Relaxed structures from a DFT study of atomic N adsorbed on α-cristobalite SiO2(101) with 2.4 OSiMe3 and 2.4 OH per nm²

They can include metastable forms and reference structures, such as a clean host or a free molecule. Learned potentials proposed many of the starting structures, and made any amorphous part.

A slab (C12H48NO64Si36, net moment 1 μB), relaxed in r2SCAN+rVV10 with the first 40 atoms held:
161
Lattice="12.8567 0 0 -2.0524 12.6918 0 0 0 29" pbc="T T F"
H 7.08 2.814 5
H 3.353 5.987 5
H -0.375 9.16 5
H 8.755 12.333 5
H 1.73 0.184 5.474
H 10.859 3.357 5.474
H 7.132 6.53 5.474
H 3.405 9.703 5.474
O 5.86 1.102 6.332
O 2.133 4.275 6.332
O 11.262 7.448 6.332
O 7.535 10.621 6.332
Si 6.589 2.542 6.355
Si 2.862 5.715 6.355
Si -0.866 8.888 6.355
Si 8.264 12.061 6.355
Si 2.254 0.294 6.843
O 9.267 0.518 6.773
Si 11.383 3.467 6.843
O 5.539 3.691 6.773
Si 7.656 6.64 6.843
O 1.812 6.864 6.773
Si 3.929 9.813 6.843
O 10.941 10.037 6.773
O 0 2.816 6.898
O 9.129 5.989 6.898
O 5.402 9.162 6.898
O 1.675 12.335 6.898
Si 5.232 0.017 7.345
O 2.383 1.84 7.29
Si 1.505 3.19 7.345
O 11.512 5.013 7.29
Si 10.634 6.363 7.345
O 7.785 8.186 7.29
Si 6.907 9.536 7.345
O 4.058 11.358 7.29
O 7.806 2.577 7.414
O 4.078 5.75 7.414
O 0.351 8.923 7.414
O 9.48 12.096 7.414
Si 9.103 1.722 7.837
Si 5.376 4.892 7.847
Si 1.649 8.069 7.839
O 10.41 2.671 7.867
O 6.681 5.845 7.866
O 2.957 9.016 7.865
Si 10.778 11.235 7.854
O -0.774 12.19 7.865
O 5.274 0.637 8.834
O 1.525 3.805 8.848
O 10.673 6.998 8.829
O 6.949 10.143 8.848
O 8.88 1.123 9.313
O 5.176 4.299 9.335
O 1.428 7.491 9.325
O 10.582 10.648 9.346
O 9.55 5.104 10.23
O 2.076 11.432 10.238
Si 4.8 0.209 10.314
O 0.427 1.916 10.278
Si 1.088 3.39 10.349
Si 10.216 6.577 10.317
O 5.834 8.255 10.277
Si 6.486 9.732 10.34
O 11.059 0.568 10.706
O 3.608 6.941 10.708
Si 9.57 1.181 10.767
O 3.695 1.255 10.849
O 7.344 3.764 10.768
Si 5.838 4.337 10.809
Si 2.115 7.543 10.783
O -0.136 10.104 10.817
Si -1.639 10.693 10.836
O -0.009 4.417 10.948
O 9.117 7.623 10.867
O 5.381 10.782 10.878
O 6.056 0.261 11.323
Si 12.528 0.905 11.295
O 9.678 2.7 11.318
O 2.357 3.435 11.348
Si 8.847 4.084 11.274
O 11.487 6.616 11.307
Si 5.082 7.242 11.293
Si 1.368 10.441 11.312
O 5.901 5.852 11.384
O 2.195 9.052 11.371
O 7.724 9.778 11.374
O -1.559 12.212 11.395
O 8.663 0.299 11.759
Si 3.6 2.526 11.845
O 4.95 3.416 11.788
O 1.236 6.628 11.767
O 10.306 9.798 11.821
Si 5.272 12.088 11.829
Si -0.12 5.753 11.858
Si 8.975 8.882 11.879
O 12.465 1.525 12.793
O 8.902 4.678 12.781
O 5.043 7.833 12.805
O 1.422 11.08 12.803
H 12.143 2.426 12.902
H 1.08 11.97 12.935
H 8.433 5.496 12.971
H 4.636 8.692 12.953
O 3.374 1.977 13.339
O -0.328 5.381 13.407
O 8.736 8.335 13.363
O 5.079 11.642 13.359
H -0.014 8.472 13.489
H 8.012 11.574 13.738
H 7.789 2.02 13.858
H 11.146 8.171 13.868
H 6.055 1.706 13.98
H 10.435 0.54 14.174
H 3.889 4.921 14.218
H 6.359 9.793 14.172
H 6.768 6.114 14.321
C -0.697 8.1 14.258
H 0.926 3.608 14.411
C 7.014 1.579 14.49
H 2.22 6.778 14.55
C 8.109 12.252 14.6
H 5.248 3.929 14.746
Si -0.209 6.374 14.752
Si 5.312 12.463 14.792
Si 3.166 2.626 14.863
C 4.202 4.172 14.95
Si 8.072 8.146 14.872
H 0.815 1.964 15.042
C 1.352 2.911 15.133
H 8.321 5.64 15.054
C 7.518 6.378 15.073
H -0.616 8.78 15.11
C 6.597 9.255 15.089
H 8.966 11.951 15.213
H 6.991 2.143 15.424
C 1.549 6.465 15.354
H 5.716 8.672 15.367
N 6.936 12.416 15.38
H 3.182 11.584 15.628
H 10.509 5.549 15.683
H 1.917 5.525 15.758
H 3.255 0.407 15.95
H 4.154 4.637 15.937
H 6.783 9.994 15.871
C 11.545 5.588 16.026
H 7.023 6.286 16.045
H 9.725 9.605 15.979
C 4.198 11.641 16.022
H 4.809 1.231 16.107
C 3.731 1.377 16.115
H 1.173 3.305 16.136
H 1.615 7.218 16.146
H 11.867 4.56 16.206
H 10.188 7.914 16.183
C 9.342 8.597 16.153
H 4.539 10.625 16.216
H 11.57 6.119 16.979
H 4.175 12.177 16.972
H 3.448 1.712 17.116
H 8.868 8.59 17.139

A slab (C12H48NO64Si36, net moment 3 μB), relaxed in r2SCAN+rVV10 with the first 40 atoms held:
161
Lattice="12.8567 0 0 -2.0524 12.6918 0 0 0 29" pbc="T T F"
H 7.08 2.814 5
H 3.353 5.987 5
H -0.375 9.16 5
H 8.755 12.333 5
H 1.73 0.184 5.474
H 10.859 3.357 5.474
H 7.132 6.53 5.474
H 3.405 9.703 5.474
O 5.86 1.102 6.332
O 2.133 4.275 6.332
O 11.262 7.448 6.332
O 7.535 10.621 6.332
Si 6.589 2.542 6.355
Si 2.862 5.715 6.355
Si -0.866 8.888 6.355
Si 8.264 12.061 6.355
Si 2.254 0.294 6.843
O 9.267 0.518 6.773
Si 11.383 3.467 6.843
O 5.539 3.691 6.773
Si 7.656 6.64 6.843
O 1.812 6.864 6.773
Si 3.929 9.813 6.843
O 10.941 10.037 6.773
O 0 2.816 6.898
O 9.129 5.989 6.898
O 5.402 9.162 6.898
O 1.675 12.335 6.898
Si 5.232 0.017 7.345
O 2.383 1.84 7.29
Si 1.505 3.19 7.345
O 11.512 5.013 7.29
Si 10.634 6.363 7.345
O 7.785 8.186 7.29
Si 6.907 9.536 7.345
O 4.058 11.358 7.29
O 7.806 2.577 7.414
O 4.078 5.75 7.414
O 0.351 8.923 7.414
O 9.48 12.096 7.414
Si 9.104 1.723 7.833
Si 5.376 4.891 7.846
Si 1.649 8.069 7.841
O 10.411 2.671 7.866
O 6.681 5.844 7.866
O 2.957 9.016 7.865
Si 10.777 11.235 7.853
O -0.774 12.189 7.866
O 5.283 0.635 8.835
O 1.526 3.801 8.849
O 10.678 6.999 8.829
O 6.929 10.148 8.849
O 8.878 1.123 9.307
O 5.179 4.289 9.331
O 1.439 7.49 9.329
O 10.577 10.64 9.342
O 9.596 5.069 10.211
O 2.116 11.406 10.228
Si 4.836 0.186 10.318
O 0.481 1.888 10.294
Si 10.241 6.55 10.316
O 5.869 8.227 10.268
Si 6.503 9.712 10.346
Si 1.119 3.371 10.355
O 11.091 0.571 10.647
Si 9.596 1.163 10.747
O 7.371 3.752 10.733
O 3.628 6.944 10.707
Si 5.861 4.316 10.796
Si 2.13 7.534 10.786
O -0.118 10.095 10.772
Si -1.626 10.668 10.824
O 3.726 1.217 10.874
O 9.132 7.569 10.892
O 0.019 4.384 10.971
O 5.397 10.725 10.952
O 6.102 0.231 11.314
Si 12.545 0.881 11.286
O 9.691 2.674 11.325
O 2.406 3.427 11.328
Si 8.87 4.063 11.254
O 11.519 6.592 11.296
Si 5.11 7.223 11.286
O 7.769 9.759 11.343
Si 1.376 10.432 11.295
O 5.92 5.828 11.376
O 2.196 9.039 11.386
O -1.555 12.181 11.4
O 8.72 0.249 11.734
Si 3.633 2.507 11.844
O 4.992 3.382 11.78
O 1.264 6.603 11.768
O 10.344 9.747 11.808
Si -0.093 5.732 11.863
Si 8.998 8.853 11.874
Si 5.312 12.07 11.854
O 12.44 1.486 12.787
O 8.91 4.675 12.755
O 5.094 7.807 12.799
O 1.393 11.092 12.777
H 12.063 2.364 12.9
H 8.439 5.497 12.923
H 1.049 11.985 12.886
H 4.658 8.648 12.969
O 3.388 1.98 13.343
O -0.312 5.372 13.415
O 8.733 8.334 13.364
O 5.141 11.721 13.414
H 0.054 8.448 13.521
H 7.669 2.176 13.599
H 11.196 8.188 13.845
H 5.994 1.76 13.961
H 9.922 0.441 14.212
H 3.811 4.948 14.16
C 7.013 1.728 14.35
H 6.783 6.085 14.31
C -0.663 8.091 14.268
H 6.39 9.874 14.278
H 0.895 3.557 14.417
N 3.026 9.389 14.552
H 5.203 4.005 14.69
H 2.217 6.699 14.669
Si 5.499 12.677 14.74
Si -0.227 6.353 14.767
Si 3.167 2.645 14.857
C 4.155 4.225 14.904
Si 8.064 8.121 14.866
H 0.841 1.902 15.022
H 8.342 5.613 15.029
C 9.388 0.004 15.059
C 1.345 2.865 15.13
C 7.535 6.346 15.061
H -0.591 8.77 15.122
C 6.562 9.193 15.11
H 7.062 2.365 15.237
H 5.667 8.58 15.226
H 7.753 11.706 15.243
C 1.504 6.406 15.444
H 10.45 5.547 15.62
H 9.603 0.623 15.935
H 4.106 4.712 15.881
H 1.832 5.458 15.866
H 3.495 11.856 15.918
H 3.382 0.439 15.951
C 11.473 5.57 15.996
H 7.045 6.244 16.034
H 9.67 9.627 15.982
H 6.682 9.792 16.014
C 3.793 1.438 16.121
H 4.878 1.363 16.123
H 1.148 3.238 16.139
H 10.206 7.954 16.14
C 9.331 8.6 16.142
H 11.782 4.537 16.172
H 1.554 7.161 16.234
C 4.552 11.955 16.169
H 4.922 10.963 16.428
H 11.475 6.09 16.957
H 3.478 1.754 17.12
H 8.878 8.551 17.136
H 4.629 12.587 17.057

A slab (C12H48NO64Si36, net moment 1 μB), relaxed in r2SCAN+rVV10 with the first 40 atoms held:
161
Lattice="12.8567 0 0 -2.0524 12.6918 0 0 0 29" pbc="T T F"
H 7.08 2.814 5
H 3.353 5.987 5
H -0.375 9.16 5
H 8.755 12.333 5
H 1.73 0.184 5.474
H 10.859 3.357 5.474
H 7.132 6.53 5.474
H 3.405 9.703 5.474
O 5.86 1.102 6.332
O 2.133 4.275 6.332
O 11.262 7.448 6.332
O 7.535 10.621 6.332
Si 6.589 2.542 6.355
Si 2.862 5.715 6.355
Si -0.866 8.888 6.355
Si 8.264 12.061 6.355
Si 2.254 0.294 6.843
O 9.267 0.518 6.773
Si 11.383 3.467 6.843
O 5.539 3.691 6.773
Si 7.656 6.64 6.843
O 1.812 6.864 6.773
Si 3.929 9.813 6.843
O 10.941 10.037 6.773
O 0 2.816 6.898
O 9.129 5.989 6.898
O 5.402 9.162 6.898
O 1.675 12.335 6.898
Si 5.232 0.017 7.345
O 2.383 1.84 7.29
Si 1.505 3.19 7.345
O 11.512 5.013 7.29
Si 10.634 6.363 7.345
O 7.785 8.186 7.29
Si 6.907 9.536 7.345
O 4.058 11.358 7.29
O 7.806 2.577 7.414
O 4.078 5.75 7.414
O 0.351 8.923 7.414
O 9.48 12.096 7.414
Si 9.101 1.722 7.837
Si 5.376 4.891 7.849
Si 1.648 8.069 7.831
O 10.411 2.668 7.868
O 6.682 5.844 7.865
O 2.956 9.015 7.865
Si 10.78 11.234 7.854
O -0.776 12.194 7.865
O 5.25 0.636 8.843
O 1.517 3.817 8.842
O 10.699 6.981 8.836
O 6.966 10.159 8.839
O 8.854 1.136 9.316
O 5.186 4.302 9.341
O 1.413 7.454 9.296
O 10.612 10.632 9.347
O 9.575 5.086 10.246
O 5.847 8.254 10.221
Si 4.815 0.222 10.347
O 0.454 1.912 10.273
Si 1.09 3.397 10.342
Si 10.239 6.56 10.321
Si 6.505 9.726 10.325
O 2.079 11.454 10.275
O 11.061 0.585 10.633
O 3.626 6.897 10.633
Si 2.14 7.519 10.73
Si 9.565 1.174 10.76
O 7.352 3.769 10.775
Si 5.852 4.364 10.814
O 9.137 7.613 10.845
Si -1.605 10.682 10.836
O 3.749 1.286 10.938
O -0.103 10.107 10.859
O 5.396 10.76 10.878
O -0.019 4.409 10.95
Si 5.082 7.253 11.239
O 6.105 0.258 11.32
Si 12.52 0.895 11.251
O 9.666 2.682 11.35
O 2.365 3.465 11.325
Si 8.852 4.08 11.291
O 11.489 6.602 11.343
O 2.258 9.031 11.275
Si 1.419 10.421 11.346
O 5.932 5.885 11.367
O 7.747 9.76 11.356
O -1.57 12.208 11.384
O 1.258 6.623 11.731
O 8.706 0.258 11.763
O 4.958 3.478 11.819
O 10.334 9.786 11.822
Si 5.3 12.062 11.832
Si 3.61 2.595 11.876
Si -0.094 5.75 11.859
Si 9.001 8.87 11.855
O 4.984 7.894 12.726
O 12.405 1.511 12.756
H 11.91 2.331 12.848
O 8.897 4.682 12.796
H 4.575 8.761 12.82
O 1.55 10.953 12.847
H 8.589 5.583 12.938
O 8.762 8.293 13.329
H 0.969 11.674 13.254
O 3.35 2.215 13.417
O -0.238 5.401 13.426
O 5.12 11.596 13.36
H 0.738 8.528 13.742
H 7.452 2.014 13.807
H 5.76 1.576 14.032
H 2.751 6.515 14.015
H -0.97 8.229 14.073
N 0.03 12.648 14.151
H 0.688 3.238 14.331
H 10.846 12.38 14.335
H -1.058 10.875 14.357
H 9.718 0.154 14.514
C 6.752 1.512 14.481
C 0.045 8.074 14.453
H 6.39 9.625 14.646
Si 2.507 1.576 14.66
Si 0.393 6.261 14.717
C -1.071 11.92 14.678
H 2.511 4.934 14.753
C 2.235 5.988 14.821
Si 5.247 12.449 14.785
Si 8.421 8.247 14.945
H 5.967 7.954 14.978
C 1.046 2.613 15.148
H 9.619 6.072 15.135
H 7.872 5.838 15.15
C 6.659 8.752 15.244
C 7.031 12.482 15.328
H 6.736 2.085 15.412
H 0.141 8.627 15.392
H 9.502 10.417 15.423
H 0.217 1.98 15.472
C 8.678 6.488 15.5
H 3.179 11.371 15.587
H 7.394 11.5 15.632
H 2.624 6.375 15.767
H 10.613 9.09 15.774
C 9.572 9.409 15.838
H -1.113 11.959 15.778
H 4.463 0.733 15.953
H 1.317 3.263 15.982
C 4.181 11.52 15.996
C 3.618 1.391 16.136
H 9.211 0.47 16.176
H 12.107 4.601 16.174
H 4.606 10.531 16.179
C -0.481 5.656 16.251
H 6.515 9.003 16.298
H 4.005 2.376 16.412
H 11.459 6.22 16.432
H 8.688 6.427 16.592
H 9.303 9.469 16.896
H 3.054 1.002 16.988
H 4.094 12.031 16.958
H 0.157 5.776 17.131

A slab (C12H48O64Si36), relaxed in r2SCAN+rVV10 with the first 40 atoms held:
160
Lattice="12.8567 0 0 -2.0524 12.6918 0 0 0 29" pbc="T T F"
H 7.08 2.814 5
H 3.353 5.987 5
H -0.375 9.16 5
H 8.755 12.333 5
H 1.73 0.184 5.474
H 10.859 3.357 5.474
H 7.132 6.53 5.474
H 3.405 9.703 5.474
O 5.86 1.102 6.332
O 2.133 4.275 6.332
O 11.262 7.448 6.332
O 7.535 10.621 6.332
Si 6.589 2.542 6.355
Si 2.862 5.715 6.355
Si -0.866 8.888 6.355
Si 8.264 12.061 6.355
Si 2.254 0.294 6.843
O 9.267 0.518 6.773
Si 11.383 3.467 6.843
O 5.539 3.691 6.773
Si 7.656 6.64 6.843
O 1.812 6.864 6.773
Si 3.929 9.813 6.843
O 10.941 10.037 6.773
O 0 2.816 6.898
O 9.129 5.989 6.898
O 5.402 9.162 6.898
O 1.675 12.335 6.898
Si 5.232 0.017 7.345
O 2.383 1.84 7.29
Si 1.505 3.19 7.345
O 11.512 5.013 7.29
Si 10.634 6.363 7.345
O 7.785 8.186 7.29
Si 6.907 9.536 7.345
O 4.058 11.358 7.29
O 7.806 2.577 7.414
O 4.078 5.75 7.414
O 0.351 8.923 7.414
O 9.48 12.096 7.414
Si 9.104 1.722 7.834
Si 5.377 4.891 7.847
Si 1.649 8.069 7.84
O 10.411 2.671 7.866
O 6.681 5.845 7.866
O 2.957 9.015 7.865
Si 10.778 11.235 7.854
O -0.774 12.19 7.865
O 5.282 0.634 8.836
O 10.677 7.001 8.828
O 6.936 10.149 8.847
O 1.522 3.801 8.851
O 8.88 1.123 9.309
O 5.181 4.295 9.334
O 1.431 7.485 9.324
O 10.587 10.64 9.344
O 9.618 5.062 10.214
O 2.13 11.399 10.235
Si 4.845 0.18 10.321
O 0.496 1.881 10.299
Si 10.255 6.546 10.316
O 5.885 8.219 10.262
Si 6.514 9.705 10.343
Si 1.129 3.366 10.359
O 11.099 0.577 10.645
Si 9.601 1.159 10.749
O 7.379 3.768 10.726
O 3.637 6.937 10.669
Si 5.866 4.32 10.798
Si 2.14 7.523 10.772
O -0.106 10.098 10.783
Si -1.617 10.666 10.827
O 3.736 1.206 10.887
O 9.143 7.557 10.904
O 5.404 10.713 10.948
O 0.027 4.369 10.993
O 6.119 0.227 11.309
Si 12.552 0.88 11.291
O 9.686 2.668 11.333
O 2.424 3.424 11.322
Si 8.878 4.064 11.256
O 11.542 6.593 11.284
Si 5.107 7.223 11.275
O 7.78 9.752 11.339
Si 1.393 10.421 11.301
O 5.911 5.828 11.393
O 2.208 9.025 11.378
O -1.554 12.177 11.408
O 8.733 0.235 11.734
Si 3.646 2.504 11.847
O 5.008 3.372 11.778
O 1.287 6.586 11.759
O 10.354 9.74 11.807
Si 5.323 12.058 11.849
Si -0.078 5.73 11.866
Si 9.007 8.847 11.876
O 12.446 1.486 12.791
O 8.916 4.678 12.756
O 5.05 7.83 12.779
O 1.43 11.062 12.79
H 12.068 2.364 12.902
H 8.469 5.514 12.917
H 4.668 8.705 12.905
H 1.079 11.95 12.916
O 3.4 1.99 13.35
O -0.303 5.405 13.424
O 8.737 8.336 13.369
H 0.02 8.488 13.44
O 5.148 11.694 13.405
H 7.683 2.14 13.628
H 11.186 8.209 13.852
H 5.997 1.737 13.957
H 3.87 4.963 14.152
C -0.652 8.138 14.228
H 9.911 0.365 14.266
H 6.401 9.864 14.333
C 7.009 1.692 14.363
H 0.935 3.612 14.4
H 6.869 6.044 14.393
H 2.263 6.814 14.545
H 5.25 3.997 14.673
Si -0.169 6.419 14.748
Si 5.474 12.634 14.749
Si 3.192 2.672 14.858
C 4.207 4.235 14.895
Si 8.1 8.127 14.884
H 0.853 1.973 15.043
C 1.374 2.929 15.128
H 8.467 5.629 15.053
C 7.64 6.337 15.114
H -0.551 8.838 15.061
C 6.557 9.136 15.128
C 7.303 12.643 15.111
H 5.677 8.493 15.166
H 7.048 2.321 15.257
C 1.589 6.508 15.349
H 7.707 11.654 15.326
H 10.551 5.63 15.72
H 1.95 5.566 15.757
H 3.436 11.794 15.847
H 4.173 4.722 15.872
H 9.677 9.705 15.945
H 3.349 0.477 15.985
H 9.555 0.588 15.977
C 11.59 5.668 16.049
H 4.876 1.355 16.129
C 3.793 1.465 16.135
H 1.186 3.329 16.128
H 7.191 6.225 16.105
H 1.656 7.263 16.137
H 10.259 8.052 16.138
C 9.366 8.674 16.134
H 6.622 9.679 16.072
C 4.484 11.887 16.135
H 11.909 4.642 16.248
H 4.848 10.889 16.379
H 11.632 6.221 16.99
H 4.533 12.495 17.041
H 3.498 1.808 17.13
H 8.927 8.637 17.134

A slab (C12H48O64Si36), relaxed in r2SCAN+rVV10 with the first 40 atoms held:
160
Lattice="12.8567 0 0 -2.0524 12.6918 0 0 0 29" pbc="T T F"
H 7.08 2.814 5
H 3.353 5.987 5
H -0.375 9.16 5
H 8.755 12.333 5
H 1.73 0.184 5.474
H 10.859 3.357 5.474
H 7.132 6.53 5.474
H 3.405 9.703 5.474
O 5.86 1.102 6.332
O 2.133 4.275 6.332
O 11.262 7.448 6.332
O 7.535 10.621 6.332
Si 6.589 2.542 6.355
Si 2.862 5.715 6.355
Si -0.866 8.888 6.355
Si 8.264 12.061 6.355
Si 2.254 0.294 6.843
O 9.267 0.518 6.773
Si 11.383 3.467 6.843
O 5.539 3.691 6.773
Si 7.656 6.64 6.843
O 1.812 6.864 6.773
Si 3.929 9.813 6.843
O 10.941 10.037 6.773
O 0 2.816 6.898
O 9.129 5.989 6.898
O 5.402 9.162 6.898
O 1.675 12.335 6.898
Si 5.232 0.017 7.345
O 2.383 1.84 7.29
Si 1.505 3.19 7.345
O 11.512 5.013 7.29
Si 10.634 6.363 7.345
O 7.785 8.186 7.29
Si 6.907 9.536 7.345
O 4.058 11.358 7.29
O 7.806 2.577 7.414
O 4.078 5.75 7.414
O 0.351 8.923 7.414
O 9.48 12.096 7.414
Si 9.103 1.722 7.838
Si 1.649 8.07 7.83
O 10.411 2.67 7.866
Si 5.376 4.888 7.855
O 6.681 5.843 7.865
O 2.957 9.017 7.866
Si 10.778 11.236 7.85
O -0.774 12.19 7.866
O 5.277 0.652 8.831
O 1.517 3.806 8.85
O 10.694 6.974 8.838
O 6.936 10.154 8.844
O 8.881 1.134 9.32
O 5.183 4.295 9.346
O 1.419 7.472 9.302
O 10.585 10.638 9.339
O 2.114 11.423 10.197
Si 4.829 0.204 10.316
O 0.448 1.897 10.271
O 9.566 5.077 10.254
Si 10.24 6.546 10.325
O 5.897 8.227 10.269
Si 6.518 9.716 10.342
Si 1.094 3.377 10.351
O 3.64 6.928 10.631
O 11.073 0.58 10.686
Si 2.146 7.519 10.736
Si 9.576 1.172 10.773
O 7.341 3.757 10.792
Si 5.831 4.326 10.831
O -0.098 10.101 10.767
Si -1.604 10.676 10.813
O 3.728 1.231 10.894
O 9.143 7.602 10.854
O 5.4 10.719 10.941
O -0.007 4.388 10.976
O 6.1 0.228 11.307
Si 12.544 0.885 11.28
O 2.366 3.418 11.34
Si 8.841 4.077 11.307
O 11.502 6.587 11.331
Si 5.095 7.236 11.27
O 2.236 9.03 11.313
O 7.791 9.786 11.33
Si 1.411 10.418 11.256
O 9.655 2.679 11.367
O 5.893 5.841 11.405
O -1.538 12.193 11.38
O 1.275 6.601 11.719
O 8.705 0.243 11.752
O 4.943 3.405 11.814
Si 9.022 8.873 11.848
O 10.371 9.765 11.811
Si 3.594 2.514 11.877
Si -0.085 5.742 11.866
Si 5.3 12.056 11.852
O 12.489 1.479 12.79
O 8.886 4.693 12.808
O 4.988 7.864 12.761
O 1.486 11.034 12.754
H 12.082 2.34 12.923
H 8.576 5.593 12.947
H 4.633 8.752 12.861
H 1.017 11.854 12.933
O 8.757 8.315 13.322
O 3.323 2.001 13.368
O -0.226 5.43 13.439
O 5.106 11.668 13.4
H 7.619 2.084 13.567
H 0.55 8.545 13.56
H 5.913 1.79 13.908
H 2.702 6.591 13.979
H -1.126 8.248 14.017
C 6.921 1.692 14.312
H 0.95 3.501 14.264
C -0.09 8.14 14.346
H -0.618 12.401 14.348
H 9.807 0.128 14.448
H 6.399 9.76 14.612
Si 0.34 6.364 14.713
Si 5.31 12.63 14.754
Si 2.661 1.796 14.875
C 2.193 6.218 14.869
Si 8.476 8.451 14.949
H 2.526 5.195 15.046
H 6.037 8.084 15.006
C 2.183 0.008 15.09
C 1.129 2.833 15.105
H 9.565 10.671 15.072
H 0.964 11.997 15.055
H 0.251 2.193 15.209
H 6.995 2.343 15.187
H 0.054 8.77 15.228
C 6.7 8.918 15.238
H 9.758 6.357 15.293
C 7.094 12.591 15.289
H 8.022 6.057 15.351
C 8.807 6.758 15.648
H 10.66 9.417 15.644
C 9.621 9.744 15.649
H 2.53 6.825 15.716
H 7.388 11.625 15.699
H 3.16 11.899 15.727
H 4.291 3.315 15.951
H 1.208 3.444 16.006
H 9.32 0.655 16.06
H 4.807 1.638 16.13
C 3.939 2.296 16.133
H 11.765 4.856 16.067
C 4.201 11.896 16.054
H -0.346 12.586 16.069
H 4.484 10.858 16.244
C -0.508 5.757 16.265
H 6.548 9.2 16.284
H 11.671 6.51 16.671
H 8.836 6.77 16.74
H 9.349 9.982 16.681
H 0.22 5.517 17.042
H 4.264 12.441 16.998
H 3.5 2.269 17.134
